Relaxed structures from a DFT study of interstitial F in amorphous In-Zn oxide (In:Zn = 1:2)

They can include metastable forms and reference structures, such as a clean host or a free molecule. Learned potentials proposed many of the starting structures, and made any amorphous part.

A periodic cell (FIn24O84Zn48, charge -1), relaxed in r2SCAN:
157
Lattice="12.5277 0 0 0 12.5277 0 0 0 12.5277" pbc="T T T"
Zn 10.27 2.441 0.112
In 5.287 1.028 0.222
O 1.921 6.699 0.334
O 10.743 11.723 0.412
O 5.528 3.267 0.504
O 9.167 6.603 0.546
Zn 4.586 7.831 0.458
O 6.6 8.479 0.518
O 1.256 12.344 0.708
O 7.334 1.152 0.795
O 11.51 9.064 0.92
O 9.002 3.793 0.969
O 8.002 10.87 1.135
In 2.841 2.803 1.187
Zn 12.095 0.248 1.428
Zn 5.124 5.126 1.397
In 0.976 9.552 1.666
O 11.052 1.815 1.812
O 3.038 10.37 1.751
O 3.963 1.078 1.945
In 7.198 3.12 1.856
O 0.004 5.203 1.921
Zn 10.434 10.48 1.93
Zn 12.299 3.307 2.091
Zn 8.783 5.605 2.183
Zn 7.629 9.163 2.168
Zn 2.47 12.255 2.215
O 3.517 4.499 2.28
O 4.198 7.366 2.293
O 1.303 2.165 2.408
O 6.807 5.342 2.377
In 2.176 6.247 2.377
In 7.889 0.054 2.479
O 12.287 11.012 2.653
O 1.753 8.269 3.123
O 9.357 9.408 3.127
Zn 3.657 9.072 3.159
O 6.085 12.137 3.288
O 8.362 2.099 3.361
Zn 5.741 6.783 3.398
O 9.676 12.209 3.445
O 6.647 8.446 3.625
O 5.867 2.891 3.661
O 9.852 5.906 3.715
In 4.718 1.139 3.896
Zn 10.221 7.901 3.878
In 10.36 1.691 3.981
In 11.993 5.452 4.042
Zn 4.288 4.1 4.085
O 11.887 3.225 4.163
O 1.605 5.445 4.243
O 1.962 12.434 4.152
In 1.156 1.932 4.499
Zn 9.217 10.761 4.635
In 12.471 11.302 4.647
O 11.897 7.5 4.651
Zn 5.848 10.917 4.734
O 3.251 2.523 4.805
O 4.579 5.929 4.881
O 4.292 9.716 4.895
Zn 1.046 8.323 4.969
In 7.5 2.846 5.154
O 11.815 0.647 5.281
Zn 7.461 8.665 5.319
O 7.599 4.895 5.588
O 9.2 7.939 5.631
O 4.699 12.433 5.591
O 1.209 10.105 5.681
O 7.556 10.689 5.719
Zn 2.652 5.812 5.783
O 10.725 10.587 5.849
In 2.93 11.3 5.751
O 9.613 2.603 5.871
In 9.341 5.881 5.977
O 11.296 5.213 6.138
F 5.28 3.615 6.182
Zn 11.503 3.288 6.429
O 0.944 2.645 6.518
In 5.939 5.795 6.451
O 1.585 7.256 6.581
Zn 4.721 8.855 6.737
O 7.09 1.57 6.767
O 6.404 7.881 6.754
In 3.063 2.723 6.904
Zn 10.195 9.001 6.887
Zn 11.014 12.215 6.923
Zn 12.363 6.565 7.081
Zn 5.441 0.536 7.226
O 2.386 0.377 7.394
O 2.98 4.779 7.422
O 3.401 10.05 7.487
Zn 9.136 1.969 7.687
In 7.88 11.38 7.762
Zn 6.286 3.052 8.042
Zn 2.372 8.211 8.03
O 8.876 6.43 8.081
O 11.459 8.141 8.08
O 12.524 11.736 8.143
O 9.549 0.071 8.153
O 4.574 2.044 8.187
O 8.779 9.567 8.212
In 0.625 1.368 8.268
O 11.234 2.385 8.295
O 6.123 5.041 8.349
O 4.205 7.505 8.271
Zn 7.624 7.946 8.378
O 5.969 11.656 8.44
O 12.231 5.343 8.729
In 2.102 11.182 8.665
Zn 12.07 9.86 8.832
Zn 1.55 4.885 8.898
Zn 4.194 5.586 8.856
O 8.006 2.928 9.019
Zn 8.058 4.96 9.174
O 1.835 2.891 9.325
O 1.354 9.243 9.319
Zn 11.217 3.771 9.646
In 10.748 6.757 9.56
Zn 4.789 8.219 9.938
Zn 10.877 0.215 10.035
O 2.37 6.321 9.984
In 3.809 2.316 10.096
O 6.687 8.382 10.11
Zn 9.296 9.845 10.105
Zn 5.105 12.044 10.094
O 9.838 4.977 10.172
O 11.04 10.734 10.247
O 4.262 4.284 10.326
O 3.099 11.843 10.331
O 0.246 0.916 10.43
Zn 7.754 1.677 10.491
O 5.845 1.339 10.664
O 9.507 8.06 10.823
O 8.058 11.206 10.767
Zn 0.768 2.74 11.107
O 7.429 5.295 11.075
In 1.539 7.936 11.121
O 9.525 1.261 11.179
O 12.102 6.89 11.313
Zn 5.798 4.461 11.443
Zn 1.794 0.225 11.498
O 3.781 8.74 11.456
Zn 3.045 5.406 11.64
O 11.633 3.587 11.67
In 7.657 7.267 11.657
O 3.269 1.589 11.943
Zn 9.23 4.862 11.952
In 6.734 10.281 12.028
Zn 11.893 10.439 11.954
O 1.248 9.807 12.087
O 5.07 11.475 12.057
Zn 3.25 10.492 12.224
Zn 9.014 12.149 12.222
O 1.792 3.955 12.257
O 4.846 6.052 12.263
Zn 0.234 5.347 12.475
Zn 10.704 7.649 12.502

A periodic cell (FIn24O84Zn48, charge -1), relaxed in HSE06:
157
Lattice="12.5277 0 0 0 12.5277 0 0 0 12.5277" pbc="T T T"
Zn 10.284 2.458 0.11
In 5.287 1.062 0.215
O 1.909 6.689 0.342
O 10.748 11.721 0.422
O 5.573 3.272 0.486
O 9.149 6.625 0.541
Zn 4.605 7.819 0.46
O 6.621 8.493 0.5
O 1.268 12.354 0.704
O 7.324 1.135 0.815
O 8.995 3.796 0.945
O 11.508 9.06 0.93
In 2.821 2.795 1.196
O 8.015 10.878 1.214
Zn 12.103 0.244 1.428
Zn 5.127 5.09 1.398
In 0.972 9.559 1.668
O 11.056 1.814 1.813
In 7.213 3.116 1.846
O 3.024 10.37 1.751
O 3.967 1.098 1.94
O 12.524 5.194 1.934
Zn 10.444 10.479 1.941
Zn 12.305 3.298 2.114
Zn 8.783 5.606 2.173
Zn 7.667 9.134 2.187
Zn 2.474 12.258 2.216
O 3.511 4.486 2.275
O 4.186 7.371 2.295
O 1.307 2.156 2.423
O 6.807 5.325 2.381
In 2.183 6.249 2.373
In 7.878 0.073 2.512
O 12.295 11.01 2.663
O 1.731 8.267 3.108
O 9.388 9.395 3.146
Zn 3.634 9.074 3.16
O 8.375 2.118 3.348
O 6.077 12.163 3.3
Zn 5.731 6.779 3.386
O 9.657 12.228 3.469
O 6.659 8.423 3.616
O 5.874 2.879 3.653
O 9.866 5.899 3.703
In 4.71 1.149 3.895
Zn 10.236 7.882 3.903
In 10.366 1.689 3.981
In 12.001 5.442 4.048
Zn 4.292 4.094 4.078
O 11.899 3.212 4.174
O 1.608 5.467 4.231
O 1.969 12.437 4.161
In 1.162 1.915 4.505
Zn 9.236 10.756 4.638
In 12.476 11.308 4.65
O 11.898 7.47 4.708
Zn 5.83 10.932 4.731
O 3.248 2.521 4.807
O 4.582 5.927 4.88
O 4.286 9.721 4.894
Zn 1.044 8.321 4.966
In 7.51 2.855 5.127
O 11.818 0.64 5.272
Zn 7.457 8.652 5.314
O 7.613 4.887 5.579
O 9.192 7.92 5.637
O 1.218 10.114 5.649
O 4.681 12.444 5.587
O 7.549 10.675 5.696
Zn 2.655 5.834 5.777
In 2.926 11.304 5.765
O 9.61 2.587 5.852
O 10.739 10.576 5.85
In 9.35 5.869 5.968
O 11.288 5.189 6.129
F 5.248 3.639 6.164
Zn 11.505 3.264 6.427
In 5.959 5.789 6.423
O 0.965 2.615 6.519
O 1.583 7.261 6.586
O 7.061 1.617 6.735
O 6.386 7.865 6.732
Zn 4.696 8.837 6.729
In 3.063 2.751 6.895
Zn 10.182 8.992 6.89
Zn 11.014 12.203 6.934
Zn 12.339 6.579 7.053
Zn 5.432 0.555 7.218
O 2.381 0.345 7.424
O 2.961 4.787 7.417
O 3.386 10.052 7.485
Zn 9.106 1.949 7.655
In 7.863 11.353 7.718
Zn 6.282 3.064 8.018
Zn 2.358 8.204 8.049
O 9.492 0.057 8.084
O 8.884 6.408 8.056
O 11.445 8.146 8.094
O 4.552 2.061 8.18
O 8.759 9.565 8.207
O 12.516 11.744 8.167
In 0.645 1.363 8.274
O 11.255 2.364 8.291
O 6.12 5.044 8.315
O 4.192 7.513 8.279
Zn 7.624 7.916 8.348
O 5.991 11.693 8.439
O 12.223 5.355 8.715
In 2.105 11.169 8.68
Zn 4.198 5.589 8.827
Zn 1.541 4.901 8.895
Zn 12.068 9.861 8.853
O 8.005 2.926 9.003
Zn 8.064 4.959 9.167
O 1.839 2.898 9.328
O 1.349 9.245 9.336
Zn 11.21 3.774 9.627
In 10.759 6.752 9.562
Zn 4.8 8.223 9.945
O 2.354 6.33 9.996
Zn 10.931 0.216 10.091
In 3.815 2.35 10.09
O 6.693 8.315 10.058
Zn 9.267 9.853 10.099
Zn 5.113 12.053 10.104
O 9.842 4.985 10.169
O 4.273 4.304 10.312
O 11.022 10.738 10.258
O 0.278 0.921 10.433
O 3.105 11.797 10.351
Zn 7.763 1.673 10.464
O 5.845 1.349 10.662
O 9.524 8.064 10.809
O 8.042 11.174 10.844
Zn 0.781 2.754 11.102
O 7.428 5.334 11.057
In 1.533 7.927 11.137
O 9.532 1.252 11.178
O 12.101 6.887 11.318
Zn 5.803 4.493 11.435
Zn 1.821 0.233 11.497
O 3.787 8.734 11.467
Zn 3.041 5.409 11.638
In 7.674 7.305 11.623
O 11.643 3.583 11.653
O 3.282 1.613 11.928
Zn 9.205 4.895 11.944
Zn 11.878 10.419 11.963
O 1.235 9.785 12.1
O 5.068 11.507 12.082
In 6.726 10.35 12.155
Zn 3.245 10.481 12.219
Zn 9.026 12.159 12.239
O 1.802 3.95 12.27
O 4.831 6.037 12.285
Zn 0.239 5.341 12.489
Zn 10.704 7.651 12.496
